Relaxed structures from a DFT study of atomic Cl adsorbed on GaAs(110), with one OH on each top Ga and one H on each top As

They can include metastable forms and reference structures, such as a clean host or a free molecule. Learned potentials proposed many of the starting structures, and made any amorphous part.

A slab (As30ClGa30H24O12, net moment 1 μB), relaxed in r2SCAN+rVV10 with the first 42 atoms held:
97
Lattice="11.9803 0 0 0 11.2952 0 0 0 29" pbc="T T F"
H 0.693 4.458 5.005
H 4.683 4.457 5.003
H 8.671 4.458 5
H 0.688 10.106 5.002
H 4.677 10.106 5
H 8.676 10.107 5.001
O 3.862 4.509 5.504
O 7.853 4.507 5.505
O 11.853 4.505 5.507
O 3.858 10.156 5.505
O 7.857 10.155 5.505
O 11.848 10.156 5.504
H 2.028 2.266 5.864
H 6.022 2.264 5.863
H 10.014 2.266 5.864
H 2.027 7.912 5.863
H 6.022 7.912 5.863
H 10.016 7.911 5.863
Ga 0.007 5.607 6.942
Ga 4 5.609 6.94
Ga 7.993 5.608 6.941
Ga 0.006 11.257 6.94
Ga 3.999 11.257 6.94
Ga 7.994 11.256 6.94
As 2.003 1.36 7.065
As 5.997 1.359 7.064
As 9.991 1.36 7.066
As 2.004 7.007 7.065
As 5.997 7.007 7.065
As 9.991 7.006 7.065
Ga 1.995 2.848 9.015
Ga 5.989 2.847 9.014
Ga 9.982 2.848 9.015
As 0 4.254 8.992
As 3.993 4.253 8.988
As 7.986 4.253 8.988
Ga 1.995 8.495 9.015
Ga 5.989 8.495 9.014
Ga 9.983 8.493 9.014
As -0.001 9.901 8.988
As 3.993 9.901 8.988
As 7.987 9.9 8.988
Ga 0.002 0.004 10.987
Ga 3.996 0.016 11.002
Ga 7.98 0.003 10.989
As 1.996 1.418 10.997
As 5.991 1.425 10.996
As 9.982 1.411 10.997
Ga 11.972 5.637 11.011
Ga 3.983 5.663 10.975
Ga 8.004 5.652 10.987
As 1.988 7.066 10.994
As 5.994 7.054 10.988
As 9.988 7.075 10.995
Ga 5.987 2.898 12.941
Ga 2.004 2.837 12.983
Ga 9.98 2.804 13.007
As 11.973 4.231 13.017
As 3.978 4.269 12.96
As 8.012 4.255 12.98
Ga 5.992 8.448 12.997
Ga 1.987 8.473 13.002
Ga 9.976 8.519 12.97
As 4 9.843 12.975
As 0.007 9.894 12.98
As 7.958 9.898 12.989
As 9.98 1.276 14.948
As 6.006 6.933 14.945
As 2.007 6.989 14.946
As 9.998 7.045 14.907
As 1.966 1.456 15.018
As 6.069 1.636 15.014
Ga 3.988 5.557 15.038
Ga 8.047 5.595 15.036
Ga 11.972 5.617 15.048
Ga 0.055 11.207 15.029
Ga 7.875 11.28 14.998
O 4.218 10.143 15.625
H 5.121 9.874 15.859
Ga 4.058 0.653 15.994
H 1.559 2.495 16.026
H 6.579 2.679 15.975
H 9.995 2.209 16.131
H 1.993 7.914 16.131
H 10.002 7.946 16.112
H 6.041 7.825 16.156
O 7.485 10.041 16.285
O 3.778 4.328 16.355
O 0.07 9.966 16.352
O 8.067 4.497 16.48
O 11.74 4.528 16.486
H 8.938 4.481 16.894
H 4.453 4.33 17.04
H 0.516 4.528 17.08
H 0.394 10.307 17.192
H 7.512 10.391 17.181
Cl 4.042 0.993 18.143

A slab (As30ClGa30H24O12, net moment 1 μB), relaxed in r2SCAN+rVV10 with the first 42 atoms held:
97
Lattice="11.9803 0 0 0 11.2952 0 0 0 29" pbc="T T F"
H 0.693 4.458 5.005
H 4.683 4.457 5.003
H 8.671 4.458 5
H 0.688 10.106 5.002
H 4.677 10.106 5
H 8.676 10.107 5.001
O 3.862 4.509 5.504
O 7.853 4.507 5.505
O 11.853 4.505 5.507
O 3.858 10.156 5.505
O 7.857 10.155 5.505
O 11.848 10.156 5.504
H 2.028 2.266 5.864
H 6.022 2.264 5.863
H 10.014 2.266 5.864
H 2.027 7.912 5.863
H 6.022 7.912 5.863
H 10.016 7.911 5.863
Ga 0.007 5.607 6.942
Ga 4 5.609 6.94
Ga 7.993 5.608 6.941
Ga 0.006 11.257 6.94
Ga 3.999 11.257 6.94
Ga 7.994 11.256 6.94
As 2.003 1.36 7.065
As 5.997 1.359 7.064
As 9.991 1.36 7.066
As 2.004 7.007 7.065
As 5.997 7.007 7.065
As 9.991 7.006 7.065
Ga 1.995 2.848 9.015
Ga 5.989 2.847 9.014
Ga 9.982 2.848 9.015
As 0 4.254 8.992
As 3.993 4.253 8.988
As 7.986 4.253 8.988
Ga 1.995 8.495 9.015
Ga 5.989 8.495 9.014
Ga 9.983 8.493 9.014
As -0.001 9.901 8.988
As 3.993 9.901 8.988
As 7.987 9.9 8.988
Ga 11.977 0.017 10.985
As 2.021 1.405 10.98
As 5.972 1.406 10.98
As 9.975 1.428 10.995
Ga 3.996 5.65 10.997
Ga 0.003 5.652 11.004
Ga 7.978 5.651 10.997
As 2.004 7.087 10.997
As 5.98 7.085 11.008
As 9.983 7.068 10.993
Ga 7.978 11.289 11.001
Ga 4.003 11.206 11.067
Ga 2.1 8.626 12.912
Ga 1.998 2.84 12.953
Ga 5.975 2.813 12.972
Ga 9.99 2.823 13.008
As 7.982 4.234 12.979
As 3.994 4.258 13.006
As 11.979 4.262 13.003
Ga 5.865 8.531 13.001
Ga 9.994 8.476 12.993
As 7.959 9.848 12.968
As 0.006 9.907 12.96
As 4.006 10.098 13.21
As 2.001 7.132 14.812
As 9.989 1.289 14.921
As 5.951 6.981 14.934
As 10.001 6.992 14.945
As 1.922 1.544 15.013
As 6.072 1.485 15.024
Ga 7.979 5.596 15.01
Ga 0.076 11.23 15.023
Ga 7.948 11.184 14.996
Ga 3.892 5.62 15.075
Ga 0.079 5.651 15.052
H 1.316 2.612 15.9
H 6.639 2.56 15.929
H 9.968 2.205 16.117
H 5.993 7.888 16.135
H 9.975 7.928 16.124
H 2.007 7.977 16.055
Ga 3.994 1.034 16.238
O 8.001 4.354 16.334
O 7.931 9.925 16.296
O 0.095 10.093 16.426
O 0.329 4.618 16.508
O 3.325 4.728 16.531
H 1.276 4.656 16.737
H 3.792 3.935 16.869
H 0.936 10.133 16.895
Cl 3.757 10.314 17.076
H 8.079 4.717 17.221
H 7.869 10.278 17.189
O 4.193 2.3 17.541
H 3.662 2.13 18.325

A slab (As30ClGa30H24O12, net moment 1 μB), relaxed in r2SCAN+rVV10 with the first 42 atoms held:
97
Lattice="11.9803 0 0 0 11.2952 0 0 0 29" pbc="T T F"
H 0.693 4.458 5.005
H 4.683 4.457 5.003
H 8.671 4.458 5
H 0.688 10.106 5.002
H 4.677 10.106 5
H 8.676 10.107 5.001
O 3.862 4.509 5.504
O 7.853 4.507 5.505
O 11.853 4.505 5.507
O 3.858 10.156 5.505
O 7.857 10.155 5.505
O 11.848 10.156 5.504
H 2.028 2.266 5.864
H 6.022 2.264 5.863
H 10.014 2.266 5.864
H 2.027 7.912 5.863
H 6.022 7.912 5.863
H 10.016 7.911 5.863
Ga 0.007 5.607 6.942
Ga 4 5.609 6.94
Ga 7.993 5.608 6.941
Ga 0.006 11.257 6.94
Ga 3.999 11.257 6.94
Ga 7.994 11.256 6.94
As 2.003 1.36 7.065
As 5.997 1.359 7.064
As 9.991 1.36 7.066
As 2.004 7.007 7.065
As 5.997 7.007 7.065
As 9.991 7.006 7.065
Ga 1.995 2.848 9.015
Ga 5.989 2.847 9.014
Ga 9.982 2.848 9.015
As 0 4.254 8.992
As 3.993 4.253 8.988
As 7.986 4.253 8.988
Ga 1.995 8.495 9.015
Ga 5.989 8.495 9.014
Ga 9.983 8.493 9.014
As -0.001 9.901 8.988
As 3.993 9.901 8.988
As 7.987 9.9 8.988
Ga 11.978 0.018 10.986
As 2.022 1.403 10.981
As 5.972 1.405 10.98
As 9.973 1.426 10.988
Ga 3.999 5.641 11.007
Ga 0.009 5.659 10.998
Ga 7.971 5.656 10.994
As 2.011 7.088 10.997
As 5.977 7.089 11.011
As 9.982 7.067 10.993
Ga 7.974 11.283 11.007
Ga 4.004 11.204 11.066
Ga 2.099 8.623 12.915
Ga 2.002 2.825 12.963
Ga 5.98 2.788 12.989
Ga 9.991 2.859 12.968
As 4 4.243 13.018
As 7.969 4.238 12.973
As 0.014 4.266 12.991
Ga 5.869 8.533 13.008
Ga 9.987 8.48 12.99
As 0.004 9.904 12.961
As 7.96 9.858 12.986
As 4.005 10.096 13.207
As 2.002 7.128 14.814
As 10.002 1.354 14.88
As 5.954 6.978 14.941
As 10.002 6.979 14.93
As 6.075 1.441 15.036
As 1.915 1.52 15.026
Ga 0.082 5.644 15.044
Ga 7.98 5.589 15.01
Ga 0.039 11.244 15.009
Ga 8.01 11.213 15.023
Ga 3.894 5.614 15.085
H 6.627 2.521 15.944
H 1.326 2.586 15.925
H 9.994 2.255 16.086
H 5.997 7.876 16.15
H 9.991 7.897 16.122
H 2.009 7.976 16.057
Ga 3.971 0.983 16.242
O 7.999 4.357 16.343
O 8.116 10.076 16.425
O 11.816 10.123 16.419
O 0.292 4.608 16.503
O 3.3 4.736 16.535
H 1.231 4.638 16.758
H 3.74 3.939 16.893
H 8.957 10.164 16.887
H 0.593 10.132 17.015
Cl 3.838 10.244 17.036
H 8.231 4.714 17.205
O 3.966 2.267 17.536
H 4.458 2.034 18.328

A slab (As30ClGa30H24O12, net moment 1 μB), relaxed in r2SCAN+rVV10 with the first 42 atoms held:
97
Lattice="11.9803 0 0 0 11.2952 0 0 0 29" pbc="T T F"
H 0.693 4.458 5.005
H 4.683 4.457 5.003
H 8.671 4.458 5
H 0.688 10.106 5.002
H 4.677 10.106 5
H 8.676 10.107 5.001
O 3.862 4.509 5.504
O 7.853 4.507 5.505
O 11.853 4.505 5.507
O 3.858 10.156 5.505
O 7.857 10.155 5.505
O 11.848 10.156 5.504
H 2.028 2.266 5.864
H 6.022 2.264 5.863
H 10.014 2.266 5.864
H 2.027 7.912 5.863
H 6.022 7.912 5.863
H 10.016 7.911 5.863
Ga 0.007 5.607 6.942
Ga 4 5.609 6.94
Ga 7.993 5.608 6.941
Ga 0.006 11.257 6.94
Ga 3.999 11.257 6.94
Ga 7.994 11.256 6.94
As 2.003 1.36 7.065
As 5.997 1.359 7.064
As 9.991 1.36 7.066
As 2.004 7.007 7.065
As 5.997 7.007 7.065
As 9.991 7.006 7.065
Ga 1.995 2.848 9.015
Ga 5.989 2.847 9.014
Ga 9.982 2.848 9.015
As 0 4.254 8.992
As 3.993 4.253 8.988
As 7.986 4.253 8.988
Ga 1.995 8.495 9.015
Ga 5.989 8.495 9.014
Ga 9.983 8.493 9.014
As -0.001 9.901 8.988
As 3.993 9.901 8.988
As 7.987 9.9 8.988
Ga 3.995 0.018 11
Ga 7.976 0.001 10.986
As 1.995 1.42 10.997
As 5.993 1.423 11.002
As 9.983 1.406 10.994
Ga 8.002 5.642 11.001
Ga 3.995 5.666 10.968
Ga 11.959 5.653 10.998
As 1.991 7.062 10.997
As 5.996 7.061 10.994
As 9.98 7.084 10.996
Ga 0.008 11.293 10.991
As 4.001 4.253 12.928
As 3.995 9.791 12.927
Ga 9.975 2.799 13.004
Ga 1.999 2.868 12.962
Ga 5.996 2.852 12.987
As 8.003 4.249 13
As 11.956 4.239 12.984
Ga 1.964 8.445 13.03
Ga 6.018 8.43 13.036
Ga 9.987 8.549 12.958
As 0.023 9.917 13.003
As 7.961 9.901 12.984
As 9.981 1.276 14.938
As 9.993 7.087 14.889
As 1.907 1.617 15.048
Ga 4.016 5.492 15.017
Ga 11.918 5.6 15.015
As 2.003 6.912 14.966
As 6.006 6.925 14.987
Ga 7.908 11.224 15.032
As 6.07 1.567 15.073
Ga 8.066 5.606 15.058
Ga 0.088 11.264 15.061
H 1.294 2.692 15.909
H 6.674 2.635 15.954
H 9.987 2.21 16.118
O 3.958 4.054 16.125
H 10.007 7.98 16.099
H 1.99 7.825 16.162
H 6.002 7.863 16.162
Ga 3.97 1.117 16.262
O 7.886 9.933 16.303
O 11.603 4.457 16.407
O 8.219 4.508 16.489
O 0.166 10.114 16.456
Cl 3.841 10.16 16.453
H 9.151 4.431 16.736
H 1.057 10.11 16.827
H 4.134 4.138 17.068
H 0.065 4.713 17.222
H 7.719 10.261 17.191
O 4.008 1.834 17.917
H 3.987 1.144 18.587

A slab (As30Ga30H24O12), relaxed in r2SCAN+rVV10 with the first 42 atoms held:
96
Lattice="11.9803 0 0 0 11.2952 0 0 0 29" pbc="T T F"
H 0.693 4.458 5.005
H 4.683 4.457 5.003
H 8.671 4.458 5
H 0.688 10.106 5.002
H 4.677 10.106 5
H 8.676 10.107 5.001
O 3.862 4.509 5.504
O 7.853 4.507 5.505
O 11.853 4.505 5.507
O 3.858 10.156 5.505
O 7.857 10.155 5.505
O 11.848 10.156 5.504
H 2.028 2.266 5.864
H 6.022 2.264 5.863
H 10.014 2.266 5.864
H 2.027 7.912 5.863
H 6.022 7.912 5.863
H 10.016 7.911 5.863
Ga 0.007 5.607 6.942
Ga 4 5.609 6.94
Ga 7.993 5.608 6.941
Ga 0.006 11.257 6.94
Ga 3.999 11.257 6.94
Ga 7.994 11.256 6.94
As 2.003 1.36 7.065
As 5.997 1.359 7.064
As 9.991 1.36 7.066
As 2.004 7.007 7.065
As 5.997 7.007 7.065
As 9.991 7.006 7.065
Ga 1.995 2.848 9.015
Ga 5.989 2.847 9.014
Ga 9.982 2.848 9.015
As 0 4.254 8.992
As 3.993 4.253 8.988
As 7.986 4.253 8.988
Ga 1.995 8.495 9.015
Ga 5.989 8.495 9.014
Ga 9.983 8.493 9.014
As -0.001 9.901 8.988
As 3.993 9.901 8.988
As 7.987 9.9 8.988
Ga 4.01 0.022 10.975
Ga 11.944 0.023 10.972
As 1.991 1.408 10.991
As 6.003 1.424 10.989
As 9.966 1.436 11.012
Ga 7.994 5.64 10.993
Ga 11.978 5.645 10.993
Ga 3.996 5.662 10.991
As 1.991 7.07 10.991
As 6.002 7.066 11.009
As 9.982 7.057 10.996
Ga 7.995 11.278 11.009
Ga 1.975 8.624 12.875
Ga 2.016 2.801 13
Ga 6.008 2.86 12.967
As 3.988 4.245 12.993
As 8.021 4.229 12.981
As 11.969 4.182 12.968
Ga 6.002 8.487 13.006
Ga 9.969 8.483 12.978
As 4.023 9.921 12.969
As 7.994 9.916 13.049
As 11.924 9.941 12.971
Ga 9.965 2.714 13.118
Ga 0.062 5.738 14.813
As 1.986 7.186 14.822
As 1.978 1.245 14.914
As 6.04 1.372 14.89
Ga 11.788 0 15.016
Ga 3.877 5.676 14.971
As 5.962 6.962 14.974
As 9.95 6.958 14.952
Ga 4.06 11.245 15.032
Ga 8.145 0.07 15.074
Ga 7.934 5.517 15.052
As 10.008 1.622 15.287
H 2.036 2.157 16.119
H 6.01 2.307 16.075
H 10.076 7.872 16.142
H 1.917 8.026 16.064
H 5.976 7.859 16.181
O 11.817 9.969 16.279
H 0.227 3.747 16.43
O 0.609 4.637 16.409
O 3.193 4.7 16.412
O 7.802 10.179 16.424
H 8.42 3.736 16.497
O 7.788 4.467 16.517
H 1.635 4.565 16.468
O 4.135 10.139 16.466
H 3.769 4.034 16.798
H 5.032 10.12 16.82
H 8.533 10.122 17.046
H 0.082 10.285 17.153

A slab (As30ClGa30H24O12, net moment 1 μB), relaxed in r2SCAN+rVV10 with the first 42 atoms held:
97
Lattice="11.9803 0 0 0 11.2952 0 0 0 29" pbc="T T F"
H 0.693 4.458 5.005
H 4.683 4.457 5.003
H 8.671 4.458 5
H 0.688 10.106 5.002
H 4.677 10.106 5
H 8.676 10.107 5.001
O 3.862 4.509 5.504
O 7.853 4.507 5.505
O 11.853 4.505 5.507
O 3.858 10.156 5.505
O 7.857 10.155 5.505
O 11.848 10.156 5.504
H 2.028 2.266 5.864
H 6.022 2.264 5.863
H 10.014 2.266 5.864
H 2.027 7.912 5.863
H 6.022 7.912 5.863
H 10.016 7.911 5.863
Ga 0.007 5.607 6.942
Ga 4 5.609 6.94
Ga 7.993 5.608 6.941
Ga 0.006 11.257 6.94
Ga 3.999 11.257 6.94
Ga 7.994 11.256 6.94
As 2.003 1.36 7.065
As 5.997 1.359 7.064
As 9.991 1.36 7.066
As 2.004 7.007 7.065
As 5.997 7.007 7.065
As 9.991 7.006 7.065
Ga 1.995 2.848 9.015
Ga 5.989 2.847 9.014
Ga 9.982 2.848 9.015
As 0 4.254 8.992
As 3.993 4.253 8.988
As 7.986 4.253 8.988
Ga 1.995 8.495 9.015
Ga 5.989 8.495 9.014
Ga 9.983 8.493 9.014
As -0.001 9.901 8.988
As 3.993 9.901 8.988
As 7.987 9.9 8.988
Ga 4.001 0.034 10.97
As 1.972 1.399 10.991
As 6.002 1.426 10.995
As 9.979 1.414 10.95
Ga 3.987 5.648 11.001
Ga 8.009 5.636 11.005
Ga 0.014 5.659 10.99
As 5.995 7.034 10.985
As 1.991 7.093 11.008
As 9.999 7.067 11.01
Ga 7.987 11.284 11.003
Ga 11.943 11.253 11.034
Ga 1.878 8.694 12.882
As 3.993 9.903 12.936
Ga 2.031 2.799 12.985
Ga 6.029 2.817 13.005
Ga 10.027 2.795 12.956
As 0.038 4.223 13
As 4.017 4.233 13.014
As 8.028 4.22 13.014
Ga 5.958 8.447 12.961
Ga 10.051 8.531 12.976
As 7.964 9.82 12.973
As 11.886 10.125 13.187
As 10.188 1.056 14.632
As 2.022 7.198 14.784
As 6.081 1.276 14.927
Ga 0.119 5.727 14.916
As 10.004 6.97 14.948
Ga 3.932 5.705 14.972
As 6.001 6.99 14.955
Ga 8.11 11.148 15.016
Ga 4.04 11.169 15
As 2.152 1.474 15.066
Ga 7.985 5.562 15.067
H 2.736 2.557 15.946
H 6.083 2.186 16.13
H 5.992 7.931 16.129
H 1.998 8.003 16.054
Ga 0.004 1.117 16.21
H 10.049 7.854 16.166
O 4.02 9.889 16.284
O 7.787 4.526 16.541
O 0.671 4.803 16.533
O 3.377 4.754 16.468
O 8.126 10.054 16.46
H 1.664 4.773 16.62
H 8.535 3.939 16.691
H 0.276 3.89 16.871
H 8.897 10.214 17.015
H 4.018 4.695 17.182
H 4.058 10.232 17.181
O 11.743 2.626 17.291
Cl 11.944 10.663 17.521
H 11.808 2.435 18.231

A slab (As30ClGa30H24O12, net moment 1 μB), relaxed in r2SCAN+rVV10 with the first 42 atoms held:
97
Lattice="11.9803 0 0 0 11.2952 0 0 0 29" pbc="T T F"
H 0.693 4.458 5.005
H 4.683 4.457 5.003
H 8.671 4.458 5
H 0.688 10.106 5.002
H 4.677 10.106 5
H 8.676 10.107 5.001
O 3.862 4.509 5.504
O 7.853 4.507 5.505
O 11.853 4.505 5.507
O 3.858 10.156 5.505
O 7.857 10.155 5.505
O 11.848 10.156 5.504
H 2.028 2.266 5.864
H 6.022 2.264 5.863
H 10.014 2.266 5.864
H 2.027 7.912 5.863
H 6.022 7.912 5.863
H 10.016 7.911 5.863
Ga 0.007 5.607 6.942
Ga 4 5.609 6.94
Ga 7.993 5.608 6.941
Ga 0.006 11.257 6.94
Ga 3.999 11.257 6.94
Ga 7.994 11.256 6.94
As 2.003 1.36 7.065
As 5.997 1.359 7.064
As 9.991 1.36 7.066
As 2.004 7.007 7.065
As 5.997 7.007 7.065
As 9.991 7.006 7.065
Ga 1.995 2.848 9.015
Ga 5.989 2.847 9.014
Ga 9.982 2.848 9.015
As 0 4.254 8.992
As 3.993 4.253 8.988
As 7.986 4.253 8.988
Ga 1.995 8.495 9.015
Ga 5.989 8.495 9.014
Ga 9.983 8.493 9.014
As -0.001 9.901 8.988
As 3.993 9.901 8.988
As 7.987 9.9 8.988
Ga 11.968 0.029 10.97
As 2.019 1.389 10.976
As 5.976 1.4 10.97
As 9.969 1.418 10.991
Ga 0.006 5.647 11.006
Ga 3.992 5.664 10.98
Ga 7.981 5.654 10.992
As 2 7.081 10.996
As 5.985 7.08 11.018
As 9.984 7.051 10.989
Ga 7.979 11.289 11.001
Ga 4.011 11.218 11.06
Ga 6.002 2.839 12.926
Ga 2.131 8.67 12.863
As 11.976 9.875 12.918
Ga 1.99 2.799 12.955
Ga 9.973 2.785 13.031
As 3.979 4.222 12.977
As 7.998 4.242 12.989
As 11.975 4.22 13.011
Ga 9.984 8.465 12.973
Ga 5.856 8.551 12.992
As 7.968 9.844 12.979
As 4.018 10.125 13.224
As 1.977 7.179 14.772
As 9.976 1.249 14.939
Ga 3.868 5.688 14.917
As 5.941 6.971 14.948
As 1.9 1.442 15.01
As 6.095 1.518 14.975
Ga 7.947 5.577 15.048
Ga 0.062 5.697 14.958
As 9.964 6.984 14.954
Ga 0.012 11.147 14.988
Ga 7.933 11.184 15.034
H 1.338 2.497 15.936
H 6.641 2.6 15.886
H 2.01 7.991 16.037
Ga 4.016 1.063 16.148
H 9.992 7.918 16.133
H 5.907 7.832 16.182
O 0.057 9.87 16.275
O 7.803 10.027 16.418
O 7.851 4.531 16.532
O 0.572 4.704 16.45
O 3.284 4.715 16.488
H 8.624 3.965 16.628
H 2.287 4.713 16.56
H 3.63 3.785 16.849
H 6.979 10.152 16.902
H 0.176 10.22 17.162
H 0.127 4.958 17.264
Cl 4.218 10.48 17.258
O 3.926 2.489 17.368
H 4.637 2.496 18.016

A slab (As30ClGa30H24O12, net moment 1 μB), relaxed in r2SCAN+rVV10 with the first 42 atoms held:
97
Lattice="11.9803 0 0 0 11.2952 0 0 0 29" pbc="T T F"
H 0.693 4.458 5.005
H 4.683 4.457 5.003
H 8.671 4.458 5
H 0.688 10.106 5.002
H 4.677 10.106 5
H 8.676 10.107 5.001
O 3.862 4.509 5.504
O 7.853 4.507 5.505
O 11.853 4.505 5.507
O 3.858 10.156 5.505
O 7.857 10.155 5.505
O 11.848 10.156 5.504
H 2.028 2.266 5.864
H 6.022 2.264 5.863
H 10.014 2.266 5.864
H 2.027 7.912 5.863
H 6.022 7.912 5.863
H 10.016 7.911 5.863
Ga 0.007 5.607 6.942
Ga 4 5.609 6.94
Ga 7.993 5.608 6.941
Ga 0.006 11.257 6.94
Ga 3.999 11.257 6.94
Ga 7.994 11.256 6.94
As 2.003 1.36 7.065
As 5.997 1.359 7.064
As 9.991 1.36 7.066
As 2.004 7.007 7.065
As 5.997 7.007 7.065
As 9.991 7.006 7.065
Ga 1.995 2.848 9.015
Ga 5.989 2.847 9.014
Ga 9.982 2.848 9.015
As 0 4.254 8.992
As 3.993 4.253 8.988
As 7.986 4.253 8.988
Ga 1.995 8.495 9.015
Ga 5.989 8.495 9.014
Ga 9.983 8.493 9.014
As -0.001 9.901 8.988
As 3.993 9.901 8.988
As 7.987 9.9 8.988
Ga 4.009 0.028 10.973
Ga 11.953 0.021 10.977
As 1.991 1.416 10.998
As 6.004 1.431 10.991
As 9.97 1.433 11.005
Ga 7.994 5.642 10.995
Ga 11.977 5.632 11.012
Ga 3.99 5.651 10.989
As 1.992 7.059 10.979
As 5.992 7.054 10.995
As 9.985 7.054 10.998
Ga 7.99 11.284 11.007
Ga 2.001 8.605 12.86
Ga 2.013 2.805 13.011
Ga 6.006 2.88 12.96
As 0 4.206 13.027
As 3.984 4.253 12.997
As 8.01 4.261 13.007
Ga 5.971 8.468 12.987
Ga 9.973 8.457 12.997
As 4.022 9.939 12.968
As 7.977 9.869 13.012
As 11.94 9.906 12.955
Ga 9.961 2.782 13.06
As 2.026 7.192 14.807
As 1.986 1.276 14.941
As 6.005 1.402 14.884
Ga 0.094 5.761 14.9
As 9.973 1.369 15.044
Ga 3.91 5.674 14.99
As 5.973 6.977 14.961
As 9.968 6.966 14.986
Ga 11.912 11.212 15.02
Ga 4.046 11.255 15.048
Ga 7.987 11.262 15.042
Ga 7.949 5.543 15.103
H 1.975 8.051 16.039
H 1.99 2.181 16.145
H 6.051 2.31 16.085
H 5.967 7.889 16.155
H 10.061 7.907 16.157
O 11.923 9.924 16.304
O 3.287 4.668 16.413
O 7.65 10.091 16.401
O 7.681 4.486 16.53
O 0.635 4.867 16.539
O 4.175 10.13 16.458
H 1.615 4.671 16.614
H 8.49 4.042 16.833
H 5.092 10.095 16.76
H 0.04 4.116 16.854
H 3.944 4.299 17.011
H 0.111 10.272 17.185
H 8.179 10.264 17.186
Cl 10.53 2.972 17.26

A slab (As30ClGa30H24O12, net moment 1 μB), relaxed in r2SCAN+rVV10 with the first 42 atoms held:
97
Lattice="11.9803 0 0 0 11.2952 0 0 0 29" pbc="T T F"
H 0.693 4.458 5.005
H 4.683 4.457 5.003
H 8.671 4.458 5
H 0.688 10.106 5.002
H 4.677 10.106 5
H 8.676 10.107 5.001
O 3.862 4.509 5.504
O 7.853 4.507 5.505
O 11.853 4.505 5.507
O 3.858 10.156 5.505
O 7.857 10.155 5.505
O 11.848 10.156 5.504
H 2.028 2.266 5.864
H 6.022 2.264 5.863
H 10.014 2.266 5.864
H 2.027 7.912 5.863
H 6.022 7.912 5.863
H 10.016 7.911 5.863
Ga 0.007 5.607 6.942
Ga 4 5.609 6.94
Ga 7.993 5.608 6.941
Ga 0.006 11.257 6.94
Ga 3.999 11.257 6.94
Ga 7.994 11.256 6.94
As 2.003 1.36 7.065
As 5.997 1.359 7.064
As 9.991 1.36 7.066
As 2.004 7.007 7.065
As 5.997 7.007 7.065
As 9.991 7.006 7.065
Ga 1.995 2.848 9.015
Ga 5.989 2.847 9.014
Ga 9.982 2.848 9.015
As 0 4.254 8.992
As 3.993 4.253 8.988
As 7.986 4.253 8.988
Ga 1.995 8.495 9.015
Ga 5.989 8.495 9.014
Ga 9.983 8.493 9.014
As -0.001 9.901 8.988
As 3.993 9.901 8.988
As 7.987 9.9 8.988
Ga 4.005 0.011 10.988
Ga 7.991 0.006 11.004
Ga 11.97 0.016 10.979
As 2.003 1.417 11.007
As 5.987 1.438 11
As 9.984 1.422 10.993
Ga 0.004 5.616 11.015
Ga 3.963 5.643 11.012
Ga 8.002 5.657 10.976
As 5.987 7.044 10.982
As 1.978 7.062 10.974
As 9.997 7.059 10.998
Ga 5.953 2.948 12.931
As 8.013 4.234 12.95
As 4.003 9.837 12.938
As 11.964 9.898 12.944
Ga 1.995 2.809 13.023
Ga 9.99 2.801 13.027
As 0.008 4.235 13.048
Ga 1.965 8.446 12.978
Ga 10.005 8.445 13.017
Ga 6.021 8.454 12.97
As 8.01 9.874 13
As 3.931 4.315 13.086
As 5.976 1.448 14.833
Ga 3.784 5.982 14.947
As 6.028 6.96 14.906
Ga 4.085 11.226 14.918
Ga 7.93 0.012 15.008
As 2.005 1.219 14.967
As 9.975 1.316 14.979
Ga 8.013 5.528 14.998
Ga 0.29 5.782 14.97
As 10.043 6.916 14.957
Ga 11.92 11.151 15.062
As 1.95 7.506 15.155
H 5.948 2.277 16.087
H 6.104 7.87 16.095
H 10.004 7.873 16.122
H 2.082 2.096 16.191
O 7.978 4.257 16.293
O 0.842 4.705 16.384
O 7.319 10.285 16.419
O 11.692 10.079 16.493
O 4.642 10.218 16.49
H 0.43 9.444 16.608
H 5.64 10.21 16.592
H 0.25 4.003 16.669
H 2.494 4.824 16.7
O 3.48 5.011 16.663
H 4.303 9.342 16.895
H 7.954 10.017 17.089
H 7.863 4.605 17.182
H 3.653 5.768 17.301
Cl 4.152 7.68 17.907
